Relaxed point defects in LaSbO4 (P21/c)

Each is one defect in a periodic cell, named by the atoms that it adds and removes. Nearby atoms may have rearranged, and its site needn't be the most stable one. Unless it was free, the lattice is the bulk crystal's, which may come from another functional.

One Sb vacancy (La16O64Sb15, net moment 1 μB), relaxed in r2SCAN+rVV10:
95
Lattice="-11.7356 0 -1.0232 -4.2877 6.465 -9.6108 -8.5754 0 -19.2215" pbc="T T T"
O -21.387 6.43 -27.775
La -17.339 5.642 -26.061
La -11.611 5.689 -25.619
O -21.557 5.551 -24.959
O -15.494 5.512 -24.35
O -18.71 4.063 -24.317
Sb -20.727 4.117 -24.046
O -12.841 4.068 -23.667
Sb -14.834 4.028 -23.396
O -16.421 3.142 -22.838
O -20.283 5.29 -22.539
O -19.635 1.949 -22.417
O -10.482 3.233 -22.21
O -13.853 2.038 -21.946
O -14.595 5.102 -21.736
O -17.582 6.275 -21.702
La -18.291 3.931 -21.631
Sb -19.243 0.735 -20.958
La -12.498 3.938 -20.917
O -15.372 0.737 -20.05
O -18.399 2.101 -19.969
O -16.544 4.023 -19.963
O -19.432 5.604 -19.826
Sb -15.617 5.66 -19.725
O -9.501 0.734 -19.613
O -12.543 2.012 -19.56
O -10.656 4.238 -19.411
O -14.055 4.991 -18.868
Sb -9.694 5.578 -18.48
O -16.874 6.274 -18.363
La -16.606 2.28 -18.348
La -10.791 2.362 -17.779
O -11.219 0.015 -17.651
O -14.526 1.096 -17.228
O -18.415 3.284 -17.197
La -18.875 5.659 -17.163
O -9.243 4.38 -17.051
O -8.662 1.255 -16.879
O -12.77 3.31 -16.766
La -13.136 5.702 -16.641
Sb -14.087 2.331 -15.789
O -16.097 2.529 -15.673
O -17.024 5.553 -15.507
Sb -8.287 2.513 -15.445
O -10.271 2.54 -15.161
O -11.314 5.446 -14.858
O -13.144 1.025 -14.826
O -14.367 4.09 -14.777
Sb -16.337 4.153 -14.453
O -7.536 1.118 -14.357
O -8.457 4.233 -14.387
Sb -10.438 4.103 -13.791
O -12.137 3.3 -13.236
La -11.284 0.987 -13.148
O -15.307 1.897 -12.953
O -15.984 5.252 -12.905
La -5.694 0.911 -12.743
O -6.115 3.24 -12.721
O -9.67 2.767 -12.547
O -10.02 5.568 -12.414
O -13.432 6.328 -12.1
La -13.905 3.985 -11.98
La -8.034 4.054 -11.558
O -7.5 6.363 -11.65
O -7.747 0.037 -11.463
Sb -14.882 0.707 -11.476
O -11.101 0.965 -10.736
O -8.282 0.72 -10.443
O -14.117 2.093 -10.433
O -7.697 1.909 -10.293
O -12.112 4.163 -10.282
O -5.156 0.736 -10.052
O -15.195 5.594 -10.144
O -6.286 4.141 -9.761
O -9.297 5.558 -9.688
Sb -11.268 5.535 -9.285
La -12.275 2.25 -8.773
Sb -5.455 5.567 -8.836
O -6.9 0.035 -8.08
La -6.336 2.38 -8.071
O -10.187 1.351 -7.851
O -10.846 4.381 -7.786
O -14.195 3.339 -7.489
O -5.033 4.438 -7.316
O -4.334 1.252 -7.211
O -8.262 3.307 -7.011
Sb -9.873 2.477 -6.341
O -11.875 2.457 -5.963
Sb -3.946 2.422 -5.695
O -9.086 1.027 -5.387
O -5.945 2.451 -5.439
O -3.087 1.002 -4.8
La -13.097 0.864 -4.144
La -7.337 0.792 -3.705
Sb -4.859 0.662 -1.398
